Relaxed structures from a DFT study of an adlayer of HCOO on W(110)

They can include metastable forms and reference structures, such as a clean host or a free molecule. Learned potentials proposed many of the starting structures, and made any amorphous part.

A slab (C6H6O12W64), relaxed in rev-vdW-DF2 with the first 32 atoms held:
88
Lattice="10.9878 0 0 -3.6626 10.3594 0 0 0 25" pbc="T T F"
W 0 0 6
W 2.747 0 6
W 5.494 0 6
W 8.241 0 6
W -0.916 2.59 6
W 1.831 2.59 6
W 4.578 2.59 6
W 7.325 2.59 6
W -1.831 5.18 6
W 0.916 5.18 6
W 3.663 5.18 6
W 6.41 5.18 6
W -2.747 7.769 6
W 0 7.769 6
W 2.747 7.769 6
W 5.494 7.769 6
W 0.916 1.295 8.243
W 3.663 1.295 8.243
W 6.41 1.295 8.243
W 9.156 1.295 8.243
W 0 3.885 8.243
W 2.747 3.885 8.243
W 5.494 3.885 8.243
W 8.241 3.885 8.243
W -0.916 6.475 8.243
W 1.831 6.475 8.243
W 4.578 6.475 8.243
W 7.325 6.475 8.243
W -1.831 9.064 8.243
W 0.916 9.064 8.243
W 3.663 9.064 8.243
W 6.41 9.064 8.243
W 5.489 0.001 10.494
W 8.239 0 10.494
W 10.979 0.015 10.472
W 1.83 2.582 10.488
W 4.578 2.58 10.491
W 7.332 2.598 10.493
W 10.049 2.606 10.483
W -1.815 5.183 10.469
W 0.937 5.157 10.476
W 3.671 5.179 10.488
W 6.412 5.187 10.487
W 0.016 7.75 10.478
W 2.742 7.766 10.49
W 5.479 7.795 10.482
W 8.229 7.78 10.473
W -0.912 10.342 10.468
W 0.92 1.259 12.595
W -0.929 6.471 12.601
W 7.357 6.49 12.597
W -1.849 9.048 12.612
W 3.635 1.275 12.73
W 6.392 1.29 12.701
W 9.17 1.315 12.701
W 0.006 3.894 12.701
W 2.74 3.867 12.697
W 5.504 3.899 12.699
W 8.243 3.921 12.741
W 1.831 6.474 12.702
W 4.591 6.473 12.7
W 0.885 9.039 12.71
W 3.672 9.072 12.7
W 6.43 9.066 12.744
O 3.904 1.263 14.805
O 6.151 1.333 14.782
O 9.045 1.523 14.789
O 8.339 3.657 14.811
O 0.278 3.762 14.801
O 2.518 3.932 14.786
O 5.363 4.091 14.787
O 4.77 6.258 14.799
O 1.665 6.686 14.801
O 1.047 8.846 14.8
O 3.904 9.028 14.784
O 6.151 9.077 14.817
C 5.032 1.307 15.383
C 8.68 2.58 15.39
C 1.403 3.858 15.384
C 5.049 5.165 15.382
C 1.388 7.778 15.39
C 5.02 9.052 15.391
H 5.042 1.322 16.485
H 8.662 2.564 16.491
H 1.41 3.866 16.486
H 5.032 5.154 16.485
H 1.425 7.788 16.492
H 5.005 9.045 16.493

A slab (C6H6O12W64), relaxed in rev-vdW-DF2 with the first 32 atoms held:
88
Lattice="10.9878 0 0 -3.6626 10.3594 0 0 0 25" pbc="T T F"
W 0 0 6
W 2.747 0 6
W 5.494 0 6
W 8.241 0 6
W -0.916 2.59 6
W 1.831 2.59 6
W 4.578 2.59 6
W 7.325 2.59 6
W -1.831 5.18 6
W 0.916 5.18 6
W 3.663 5.18 6
W 6.41 5.18 6
W -2.747 7.769 6
W 0 7.769 6
W 2.747 7.769 6
W 5.494 7.769 6
W 0.916 1.295 8.243
W 3.663 1.295 8.243
W 6.41 1.295 8.243
W 9.156 1.295 8.243
W 0 3.885 8.243
W 2.747 3.885 8.243
W 5.494 3.885 8.243
W 8.241 3.885 8.243
W -0.916 6.475 8.243
W 1.831 6.475 8.243
W 4.578 6.475 8.243
W 7.325 6.475 8.243
W -1.831 9.064 8.243
W 0.916 9.064 8.243
W 3.663 9.064 8.243
W 6.41 9.064 8.243
W 5.481 0.014 10.494
W 8.23 0 10.489
W -0.898 2.608 10.46
W 1.835 2.587 10.489
W 4.576 2.597 10.487
W 7.321 2.594 10.479
W 0.92 5.185 10.491
W 3.672 5.181 10.488
W 6.435 5.175 10.493
W 9.148 5.182 10.5
W 0.011 7.748 10.472
W 2.736 7.765 10.457
W 5.499 7.769 10.495
W 8.235 7.771 10.483
W -0.921 10.355 10.478
W 7.312 10.353 10.48
W 9.15 1.33 12.614
W 4.565 6.506 12.607
W 3.623 9.007 12.633
W -1.891 9.069 12.597
W 0.962 1.284 12.702
W 3.672 1.27 12.707
W 6.407 1.258 12.684
W -0.003 3.868 12.691
W 2.762 3.899 12.695
W 5.51 3.855 12.701
W 8.251 3.885 12.724
W -0.91 6.488 12.701
W 1.852 6.467 12.728
W 0.86 9.049 12.666
W 6.392 9.075 12.717
W 7.29 6.514 12.759
O 9.353 0.023 14.33
O 3.33 10.344 14.359
C 8.165 0.704 14.524
O 3.926 1.081 14.796
O 0.829 1.513 14.789
O 0.124 3.647 14.777
O 2.99 3.818 14.784
O 5.23 3.993 14.8
O 8.143 4.101 14.801
O 7.418 6.227 14.825
O -0.665 6.442 14.786
O 1.583 6.479 14.802
O 0.69 9.236 14.768
H 8.171 1.325 15.431
C 0.495 2.589 15.372
C 4.105 3.891 15.383
C 7.783 5.16 15.404
C 0.455 6.451 15.383
C 0.507 10.334 15.374
H 0.522 2.604 16.474
H 4.098 3.878 16.485
H 7.784 5.149 16.505
H 0.448 6.437 16.485
H 0.55 10.33 16.475

A slab (C6H6O12W64), relaxed in rev-vdW-DF2 with the first 32 atoms held:
88
Lattice="10.9878 0 0 -3.6626 10.3594 0 0 0 25" pbc="T T F"
W 0 0 6
W 2.747 0 6
W 5.494 0 6
W 8.241 0 6
W -0.916 2.59 6
W 1.831 2.59 6
W 4.578 2.59 6
W 7.325 2.59 6
W -1.831 5.18 6
W 0.916 5.18 6
W 3.663 5.18 6
W 6.41 5.18 6
W -2.747 7.769 6
W 0 7.769 6
W 2.747 7.769 6
W 5.494 7.769 6
W 0.916 1.295 8.243
W 3.663 1.295 8.243
W 6.41 1.295 8.243
W 9.156 1.295 8.243
W 0 3.885 8.243
W 2.747 3.885 8.243
W 5.494 3.885 8.243
W 8.241 3.885 8.243
W -0.916 6.475 8.243
W 1.831 6.475 8.243
W 4.578 6.475 8.243
W 7.325 6.475 8.243
W -1.831 9.064 8.243
W 0.916 9.064 8.243
W 3.663 9.064 8.243
W 6.41 9.064 8.243
W 5.498 0.004 10.491
W 8.223 0.012 10.482
W 1.829 2.587 10.482
W 4.58 2.593 10.482
W 7.34 2.59 10.481
W 10.058 2.59 10.481
W -1.813 5.167 10.482
W 0.912 5.176 10.491
W 3.649 5.202 10.479
W 6.413 5.183 10.479
W -2.74 7.753 10.47
W -0.002 7.769 10.495
W 2.749 7.77 10.495
W 5.487 7.786 10.47
W -0.902 10.337 10.479
W 7.322 10.357 10.479
W 0.905 1.288 12.588
W 5.504 3.892 12.588
W 7.315 6.473 12.608
W 6.42 9.066 12.608
W 3.644 1.3 12.695
W 6.371 1.304 12.707
W 9.194 1.298 12.721
W 0.039 3.876 12.708
W 2.766 3.879 12.695
W 8.204 3.881 12.721
W -0.941 6.448 12.712
W 1.852 6.488 12.696
W 4.61 6.484 12.734
W -1.863 9.055 12.735
W 0.895 9.051 12.697
W 3.688 9.091 12.712
O 6.39 1.063 14.799
O 3.412 1.486 14.796
O 9.137 1.553 14.813
O 8.26 3.626 14.813
O 2.998 3.693 14.796
O 0.02 4.117 14.799
O -0.763 6.225 14.794
O 2.093 6.448 14.78
O 4.339 6.502 14.812
O -1.591 9.036 14.812
O 0.654 9.089 14.78
O 3.511 9.314 14.794
C 3.205 2.59 15.387
C 8.698 2.59 15.4
C -0.332 5.19 15.384
C 3.209 6.472 15.386
C -0.462 9.064 15.386
C 3.081 10.35 15.384
H 3.205 2.59 16.49
H 8.697 2.589 16.503
H -0.267 5.218 16.484
H 3.194 6.465 16.488
H -0.447 9.069 16.488
H 3.018 10.322 16.484

A slab (C6H6O12W64), relaxed in rev-vdW-DF2 with the first 32 atoms held:
88
Lattice="10.9878 0 0 -3.6626 10.3594 0 0 0 25" pbc="T T F"
W 0 0 6
W 2.747 0 6
W 5.494 0 6
W 8.241 0 6
W -0.916 2.59 6
W 1.831 2.59 6
W 4.578 2.59 6
W 7.325 2.59 6
W -1.831 5.18 6
W 0.916 5.18 6
W 3.663 5.18 6
W 6.41 5.18 6
W -2.747 7.769 6
W 0 7.769 6
W 2.747 7.769 6
W 5.494 7.769 6
W 0.916 1.295 8.243
W 3.663 1.295 8.243
W 6.41 1.295 8.243
W 9.156 1.295 8.243
W 0 3.885 8.243
W 2.747 3.885 8.243
W 5.494 3.885 8.243
W 8.241 3.885 8.243
W -0.916 6.475 8.243
W 1.831 6.475 8.243
W 4.578 6.475 8.243
W 7.325 6.475 8.243
W -1.831 9.064 8.243
W 0.916 9.064 8.243
W 3.663 9.064 8.243
W 6.41 9.064 8.243
W 2.746 0.008 10.496
W 8.233 0.011 10.468
W -0.914 2.594 10.495
W 1.83 2.586 10.495
W 4.598 2.576 10.475
W 7.305 2.603 10.475
W 0.908 5.191 10.468
W 3.67 5.169 10.468
W 6.408 5.188 10.496
W 9.158 5.171 10.496
W -2.727 7.756 10.475
W -0.02 7.783 10.475
W 2.748 7.774 10.495
W 5.492 7.765 10.495
W -3.655 10.349 10.468
W 1.833 10.351 10.496
W 9.163 1.278 12.593
W 2.74 3.902 12.593
W 1.838 6.457 12.593
W 6.403 9.082 12.593
W 0.888 1.289 12.739
W 3.652 1.298 12.703
W 6.425 1.308 12.702
W 0.028 3.891 12.739
W 5.479 3.871 12.702
W 8.251 3.881 12.703
W -0.9 6.488 12.702
W 4.55 6.468 12.739
W 7.315 6.478 12.704
W -1.847 9.051 12.702
W 0.926 9.061 12.703
W 3.691 9.07 12.739
O 1.148 1.247 14.816
O 3.39 1.4 14.799
O 6.306 1.523 14.793
O 5.598 3.656 14.793
O 8.514 3.78 14.799
O -0.232 3.933 14.816
O 4.811 6.426 14.816
O 7.053 6.58 14.799
O -1.019 6.702 14.793
O -1.728 8.835 14.793
O 1.189 8.96 14.799
O 3.43 9.113 14.816
C 2.272 1.31 15.398
C 5.952 2.589 15.382
C -1.356 3.87 15.398
C 5.935 6.49 15.398
C -1.373 7.769 15.382
C 2.306 9.05 15.398
H 2.281 1.305 16.5
H 5.951 2.588 16.485
H -1.365 3.877 16.5
H 5.944 6.485 16.5
H -1.374 7.768 16.485
H 2.297 9.057 16.5

A slab (C8H8O16W64), relaxed in rev-vdW-DF2 with the first 32 atoms held:
96
Lattice="10.9878 0 0 -3.6626 10.3594 0 0 0 25" pbc="T T F"
W 0 0 6
W 2.747 0 6
W 5.494 0 6
W 8.241 0 6
W -0.916 2.59 6
W 1.831 2.59 6
W 4.578 2.59 6
W 7.325 2.59 6
W -1.831 5.18 6
W 0.916 5.18 6
W 3.663 5.18 6
W 6.41 5.18 6
W -2.747 7.769 6
W 0 7.769 6
W 2.747 7.769 6
W 5.494 7.769 6
W 0.916 1.295 8.243
W 3.663 1.295 8.243
W 6.41 1.295 8.243
W 9.156 1.295 8.243
W 0 3.885 8.243
W 2.747 3.885 8.243
W 5.494 3.885 8.243
W 8.241 3.885 8.243
W -0.916 6.475 8.243
W 1.831 6.475 8.243
W 4.578 6.475 8.243
W 7.325 6.475 8.243
W -1.831 9.064 8.243
W 0.916 9.064 8.243
W 3.663 9.064 8.243
W 6.41 9.064 8.243
W 2.742 -0.001 10.478
W 5.493 0.004 10.478
W 1.831 2.594 10.478
W 4.581 2.584 10.478
W 7.332 2.589 10.478
W 10.068 2.589 10.478
W -1.832 5.184 10.478
W 0.919 5.174 10.478
W 3.67 5.178 10.478
W 6.405 5.179 10.478
W -2.744 7.763 10.478
W 0.007 7.768 10.478
W 2.742 7.769 10.478
W 5.493 7.774 10.478
W -3.656 10.358 10.478
W 4.582 10.353 10.478
W 0.912 1.283 12.69
W 3.673 1.302 12.69
W 6.403 1.285 12.689
W 9.163 1.304 12.69
W 0.01 3.892 12.69
W 2.74 3.875 12.69
W 5.5 3.894 12.689
W 8.238 3.873 12.69
W -0.922 6.465 12.689
W 1.838 6.484 12.69
W 4.575 6.463 12.69
W 7.335 6.481 12.69
W -1.825 9.074 12.69
W 0.913 9.052 12.69
W 3.673 9.071 12.69
W 6.403 9.055 12.69
O 1.041 1.071 14.772
O 3.915 1.25 14.772
O 6.16 1.335 14.772
O 9.034 1.515 14.772
O 8.366 3.661 14.772
O 0.253 3.84 14.772
O 2.498 3.925 14.772
O 5.372 4.105 14.772
O 4.704 6.251 14.772
O 7.578 6.43 14.772
O -1.165 6.516 14.772
O 1.709 6.695 14.772
O 1.041 8.84 14.772
O 3.915 9.02 14.772
O 6.16 9.105 14.772
O -1.954 9.285 14.772
C 5.038 1.292 15.361
C 8.7 2.588 15.362
C 1.375 3.882 15.362
C 5.038 5.178 15.362
C -2.287 6.472 15.361
C 1.375 7.767 15.362
C 5.038 9.062 15.361
C -2.288 10.358 15.362
H 5.037 1.292 16.464
H 8.699 2.588 16.464
H 1.376 3.881 16.464
H 5.037 5.178 16.464
H -2.287 6.472 16.464
H 1.374 7.767 16.464
H 5.038 9.062 16.464
H -2.288 10.358 16.464

A slab (C8H8O16W64), relaxed in rev-vdW-DF2 with the first 32 atoms held:
96
Lattice="10.9878 0 0 -3.6626 10.3594 0 0 0 25" pbc="T T F"
W 0 0 6
W 2.747 0 6
W 5.494 0 6
W 8.241 0 6
W -0.916 2.59 6
W 1.831 2.59 6
W 4.578 2.59 6
W 7.325 2.59 6
W -1.831 5.18 6
W 0.916 5.18 6
W 3.663 5.18 6
W 6.41 5.18 6
W -2.747 7.769 6
W 0 7.769 6
W 2.747 7.769 6
W 5.494 7.769 6
W 0.916 1.295 8.243
W 3.663 1.295 8.243
W 6.41 1.295 8.243
W 9.156 1.295 8.243
W 0 3.885 8.243
W 2.747 3.885 8.243
W 5.494 3.885 8.243
W 8.241 3.885 8.243
W -0.916 6.475 8.243
W 1.831 6.475 8.243
W 4.578 6.475 8.243
W 7.325 6.475 8.243
W -1.831 9.064 8.243
W 0.916 9.064 8.243
W 3.663 9.064 8.243
W 6.41 9.064 8.243
W 0 0.005 10.479
W 5.494 0.005 10.479
W 1.832 2.595 10.479
W 4.578 2.585 10.479
W 7.326 2.594 10.479
W 10.072 2.585 10.479
W -1.831 5.185 10.479
W 0.916 5.175 10.479
W 3.663 5.184 10.478
W 6.41 5.175 10.479
W 0 7.774 10.479
W 2.747 7.765 10.479
W 5.494 7.774 10.479
W 8.241 7.765 10.479
W -0.916 10.355 10.479
W 4.578 10.354 10.479
W 0.894 1.285 12.691
W 3.684 1.304 12.691
W 6.389 1.284 12.691
W 9.178 1.305 12.692
W 0.022 3.894 12.691
W 2.725 3.876 12.692
W 5.515 3.896 12.691
W 8.22 3.875 12.692
W -0.938 6.465 12.691
W 1.854 6.484 12.691
W 4.557 6.464 12.692
W 7.347 6.484 12.692
W -1.81 9.074 12.692
W 0.894 9.056 12.691
W 3.683 9.075 12.691
W 6.388 9.054 12.692
O 0.955 1.044 14.777
O 6.449 1.045 14.777
O 3.623 1.545 14.776
O 9.117 1.545 14.777
O 2.787 3.635 14.777
O 8.281 3.635 14.777
O -0.039 4.135 14.777
O 5.455 4.135 14.777
O -0.876 6.225 14.777
O 4.618 6.224 14.777
O 1.793 6.725 14.777
O 7.287 6.725 14.777
O 0.955 8.814 14.776
O 6.449 8.814 14.777
O -1.871 9.315 14.777
O 3.623 9.315 14.777
C 1.374 0 15.362
C 6.867 0 15.362
C 3.205 2.59 15.362
C 8.699 2.59 15.362
C -0.457 5.18 15.362
C 5.037 5.18 15.362
C 1.374 7.77 15.361
C 6.868 7.77 15.362
H 1.375 0 16.465
H 6.867 0 16.465
H 3.205 2.59 16.465
H 8.699 2.591 16.465
H -0.456 5.18 16.465
H 5.037 5.18 16.465
H 1.373 7.769 16.465
H 6.868 7.77 16.465

A slab (C9H9O18W64), relaxed in rev-vdW-DF2 with the first 32 atoms held:
100
Lattice="10.9878 0 0 -3.6626 10.3594 0 0 0 25" pbc="T T F"
W 0 0 6
W 2.747 0 6
W 5.494 0 6
W 8.241 0 6
W -0.916 2.59 6
W 1.831 2.59 6
W 4.578 2.59 6
W 7.325 2.59 6
W -1.831 5.18 6
W 0.916 5.18 6
W 3.663 5.18 6
W 6.41 5.18 6
W -2.747 7.769 6
W 0 7.769 6
W 2.747 7.769 6
W 5.494 7.769 6
W 0.916 1.295 8.243
W 3.663 1.295 8.243
W 6.41 1.295 8.243
W 9.156 1.295 8.243
W 0 3.885 8.243
W 2.747 3.885 8.243
W 5.494 3.885 8.243
W 8.241 3.885 8.243
W -0.916 6.475 8.243
W 1.831 6.475 8.243
W 4.578 6.475 8.243
W 7.325 6.475 8.243
W -1.831 9.064 8.243
W 0.916 9.064 8.243
W 3.663 9.064 8.243
W 6.41 9.064 8.243
W 5.492 0.006 10.473
W 1.826 2.596 10.472
W 4.58 2.584 10.473
W 7.33 2.592 10.477
W 10.064 2.592 10.474
W 0.907 5.18 10.478
W 3.667 5.179 10.471
W 6.408 5.181 10.483
W 9.146 5.19 10.486
W -2.736 7.759 10.486
W 0.002 7.768 10.483
W 2.742 7.77 10.471
W 5.503 7.769 10.478
W -3.654 10.357 10.474
W -0.92 10.357 10.477
W 4.583 10.354 10.472
W 0.91 1.286 12.679
W 3.671 1.303 12.682
W 6.402 1.287 12.682
W 9.162 1.304 12.68
W -0.001 3.896 12.684
W 2.729 3.875 12.674
W 5.487 3.883 12.689
W 8.227 3.868 12.701
W 1.849 6.496 12.677
W 4.561 6.453 12.676
W -1.818 9.081 12.701
W 0.922 9.066 12.689
W 3.681 9.074 12.674
W 6.41 9.053 12.684
W -0.925 6.472 12.776
W 7.335 6.477 12.776
O 5.295 4.085 14.745
O 4.575 6.208 14.733
O 7.255 6.375 14.742
O -0.845 6.573 14.743
O 1.834 6.741 14.733
O 1.115 8.864 14.745
O 1.047 1.11 14.76
O 3.915 1.252 14.758
O 6.157 1.337 14.758
O 9.025 1.48 14.76
O 8.306 3.603 14.77
O 0.257 3.822 14.757
O 2.494 3.916 14.752
O 3.915 9.033 14.752
O 6.153 9.127 14.757
O -1.897 9.345 14.77
C 4.9 5.139 15.341
C 1.51 7.809 15.341
C 1.422 0.056 15.36
C 5.036 1.295 15.353
C 8.65 2.533 15.36
C 1.379 3.873 15.353
C 5.031 9.076 15.353
H -1.72 5.163 15.932
C -0.972 5.973 15.926
C 7.382 6.975 15.927
H 8.129 7.786 15.932
H 4.831 5.125 16.434
H 1.578 7.824 16.434
H 1.447 0.068 16.461
H 5.036 1.295 16.454
H 8.625 2.522 16.461
H 1.376 3.895 16.453
H 5.034 9.054 16.453
O -0.338 6.304 16.912
O 6.75 6.642 16.913

A slab (C9H9O18W64), relaxed in rev-vdW-DF2 with the first 32 atoms held:
100
Lattice="10.9878 0 0 -3.6626 10.3594 0 0 0 25" pbc="T T F"
W 0 0 6
W 2.747 0 6
W 5.494 0 6
W 8.241 0 6
W -0.916 2.59 6
W 1.831 2.59 6
W 4.578 2.59 6
W 7.325 2.59 6
W -1.831 5.18 6
W 0.916 5.18 6
W 3.663 5.18 6
W 6.41 5.18 6
W -2.747 7.769 6
W 0 7.769 6
W 2.747 7.769 6
W 5.494 7.769 6
W 0.916 1.295 8.243
W 3.663 1.295 8.243
W 6.41 1.295 8.243
W 9.156 1.295 8.243
W 0 3.885 8.243
W 2.747 3.885 8.243
W 5.494 3.885 8.243
W 8.241 3.885 8.243
W -0.916 6.475 8.243
W 1.831 6.475 8.243
W 4.578 6.475 8.243
W 7.325 6.475 8.243
W -1.831 9.064 8.243
W 0.916 9.064 8.243
W 3.663 9.064 8.243
W 6.41 9.064 8.243
W 0.007 -0.001 10.473
W 5.491 0 10.486
W 1.829 2.594 10.47
W 4.582 2.585 10.473
W 7.331 2.591 10.477
W 10.066 2.588 10.473
W 0.916 5.181 10.485
W 3.667 5.184 10.471
W 6.407 5.183 10.481
W 9.144 5.186 10.473
W 0.003 7.767 10.486
W 2.74 7.778 10.471
W 5.498 7.772 10.481
W 8.242 7.762 10.472
W -0.913 10.35 10.479
W 4.579 10.354 10.477
W 0.914 1.271 12.682
W 3.68 1.324 12.676
W 6.416 1.304 12.691
W 9.159 1.304 12.687
W 0.003 3.867 12.675
W 2.73 3.864 12.67
W 5.495 3.899 12.683
W 8.241 3.884 12.698
W -0.918 6.483 12.694
W 1.827 6.464 12.69
W 4.544 6.459 12.682
W -1.817 9.068 12.688
W 3.666 9.074 12.699
W 6.405 9.052 12.68
W 7.354 6.486 12.771
W 0.934 9.075 12.764
O 3.915 1.405 14.743
O 0.261 3.716 14.746
O 2.501 3.814 14.747
O 5.317 4.12 14.741
O 4.576 6.234 14.747
O 7.346 6.376 14.723
O 0.946 9.108 14.719
O -1.934 9.291 14.743
O 1.057 1.063 14.757
O 6.157 1.43 14.76
O 9.03 1.517 14.763
O 8.369 3.663 14.762
O -0.664 6.432 14.755
O 1.579 6.434 14.761
O 3.939 9.047 14.764
O 6.179 9.1 14.761
C 5.028 1.488 15.345
C 1.387 3.695 15.34
C 4.928 5.17 15.347
C 8.695 2.591 15.357
C 0.453 6.421 15.355
C 5.059 9.07 15.36
C -2.245 10.358 15.353
C 7.652 6.779 15.955
H -2.459 7.447 15.996
C 1.167 9.046 16.023
H 2.156 8.606 16.259
H 5.016 1.596 16.439
H 1.392 3.576 16.434
H 4.889 5.153 16.442
H 1.474 0 16.45
H 8.684 2.591 16.458
H 0.443 6.402 16.456
H 5.064 9.055 16.461
O 7.018 6.436 16.936
O 0.384 9.434 16.875

A slab (C9H9O18W64), relaxed in rev-vdW-DF2 with the first 32 atoms held:
100
Lattice="10.9878 0 0 -3.6626 10.3594 0 0 0 25" pbc="T T F"
W 0 0 6
W 2.747 0 6
W 5.494 0 6
W 8.241 0 6
W -0.916 2.59 6
W 1.831 2.59 6
W 4.578 2.59 6
W 7.325 2.59 6
W -1.831 5.18 6
W 0.916 5.18 6
W 3.663 5.18 6
W 6.41 5.18 6
W -2.747 7.769 6
W 0 7.769 6
W 2.747 7.769 6
W 5.494 7.769 6
W 0.916 1.295 8.243
W 3.663 1.295 8.243
W 6.41 1.295 8.243
W 9.156 1.295 8.243
W 0 3.885 8.243
W 2.747 3.885 8.243
W 5.494 3.885 8.243
W 8.241 3.885 8.243
W -0.916 6.475 8.243
W 1.831 6.475 8.243
W 4.578 6.475 8.243
W 7.325 6.475 8.243
W -1.831 9.064 8.243
W 0.916 9.064 8.243
W 3.663 9.064 8.243
W 6.41 9.064 8.243
W 8.232 0.006 10.486
W 10.981 0 10.475
W -0.916 2.591 10.459
W 1.835 2.576 10.472
W 4.58 2.589 10.461
W 7.321 2.603 10.475
W -1.826 5.181 10.475
W 0.923 5.173 10.485
W 3.663 5.18 10.48
W 6.399 5.185 10.482
W 0.007 7.774 10.476
W 2.747 7.769 10.482
W 5.489 7.768 10.475
W 8.24 7.769 10.484
W -0.905 10.354 10.477
W 1.832 10.357 10.485
W 0.935 1.298 12.685
W 3.67 1.282 12.69
W 6.383 1.289 12.684
W 9.158 1.332 12.677
W -0.003 3.857 12.68
W 2.774 3.884 12.676
W 5.494 3.891 12.692
W 8.224 3.888 12.689
W -0.902 6.42 12.674
W 1.842 6.455 12.693
W 7.353 6.549 12.696
W -1.864 8.992 12.687
W 3.653 9.077 12.696
W 6.397 9.127 12.677
W 4.626 6.521 12.769
W 0.87 9.018 12.774
O 3.43 1.335 14.74
O 5.734 3.837 14.746
O 2.713 4.074 14.74
O 4.65 6.44 14.729
O -2.067 8.679 14.744
O 0.767 8.99 14.72
O 6.458 1.078 14.759
O 1.196 1.232 14.756
O 9.325 1.211 14.751
O -0.162 4.016 14.753
O 7.97 3.95 14.763
O -0.804 6.162 14.753
O 1.99 6.192 14.75
O 7.558 6.864 14.777
O 3.518 9.313 14.771
O 6.334 9.435 14.754
C 9.723 0.165 15.347
C -0.529 5.075 15.349
C 2.404 5.144 15.346
C -2.731 7.773 15.337
C 6.792 0.013 15.36
C 2.322 1.273 15.351
C 6.843 3.9 15.355
C 4.956 6.846 15.956
H 5.375 7.866 15.986
C 0.695 8.692 16.011
H 1.382 7.864 16.278
H 9.825 0.198 16.443
H 2.337 1.241 16.448
H -0.603 5.054 16.447
H 2.496 5.167 16.441
H -2.702 7.779 16.439
H 6.743 0.005 16.461
H 6.825 3.925 16.454
O -0.014 9.264 16.818
O 4.773 6.165 16.948

A slab (C10H10O20W64), relaxed in rev-vdW-DF2 with the first 32 atoms held:
104
Lattice="10.9878 0 0 -3.6626 10.3594 0 0 0 25" pbc="T T F"
W 0 0 6
W 2.747 0 6
W 5.494 0 6
W 8.241 0 6
W -0.916 2.59 6
W 1.831 2.59 6
W 4.578 2.59 6
W 7.325 2.59 6
W -1.831 5.18 6
W 0.916 5.18 6
W 3.663 5.18 6
W 6.41 5.18 6
W -2.747 7.769 6
W 0 7.769 6
W 2.747 7.769 6
W 5.494 7.769 6
W 0.916 1.295 8.243
W 3.663 1.295 8.243
W 6.41 1.295 8.243
W 9.156 1.295 8.243
W 0 3.885 8.243
W 2.747 3.885 8.243
W 5.494 3.885 8.243
W 8.241 3.885 8.243
W -0.916 6.475 8.243
W 1.831 6.475 8.243
W 4.578 6.475 8.243
W 7.325 6.475 8.243
W -1.831 9.064 8.243
W 0.916 9.064 8.243
W 3.663 9.064 8.243
W 6.41 9.064 8.243
W 5.491 0.002 10.48
W 1.83 2.592 10.464
W 4.582 2.589 10.475
W 7.322 2.599 10.482
W 10.063 2.591 10.468
W 0.905 5.181 10.476
W 3.675 5.177 10.47
W 6.412 5.183 10.479
W 9.149 5.191 10.487
W -2.738 7.757 10.485
W 0.002 7.766 10.483
W 2.735 7.774 10.476
W 5.505 7.77 10.474
W -0.913 10.347 10.478
W -3.656 10.357 10.468
W 4.576 10.357 10.468
W 0.91 1.278 12.668
W 3.67 1.303 12.671
W 6.401 1.289 12.69
W 9.159 1.306 12.67
W 0.005 3.882 12.674
W 2.733 3.855 12.655
W 8.232 3.874 12.693
W 1.851 6.486 12.668
W 4.573 6.47 12.656
W -1.822 9.069 12.69
W 3.669 9.098 12.672
W 6.398 9.063 12.673
W 5.486 3.9 12.766
W -0.914 6.463 12.79
W 7.335 6.486 12.787
W 0.924 9.053 12.782
O 1.042 1.092 14.74
O 3.901 1.336 14.716
O 9.045 1.484 14.747
O 0.267 3.754 14.735
O 2.499 3.783 14.703
O 5.404 3.931 14.693
O 2.131 6.448 14.724
O 7.198 6.446 14.741
O 4.361 6.468 14.714
O 0.95 9.055 14.714
O 6.129 9.171 14.737
O -1.946 9.322 14.742
O 6.14 1.313 14.756
O 8.349 3.611 14.762
O -0.749 6.506 14.753
O 3.888 9.15 14.752
C 1.403 0.035 15.347
C 5.006 1.334 15.339
C 1.397 3.732 15.325
C 3.25 6.434 15.324
C 5.011 9.188 15.344
C 8.697 2.542 15.353
C -0.903 5.87 15.923
C 7.316 7.068 15.927
C 5.53 4.177 16.005
H -1.848 5.3 15.981
H 8.216 7.706 15.988
C 0.743 8.754 16.006
H 6.565 4.445 16.28
H 1.09 7.745 16.274
H 1.455 0.044 16.444
H 4.978 1.355 16.435
H 1.417 3.686 16.423
H 3.264 6.384 16.424
H 5.025 9.217 16.444
H 8.696 2.534 16.455
O 4.62 4.078 16.797
O -0.104 5.924 16.833
O 6.533 6.919 16.838
O 0.221 9.518 16.792
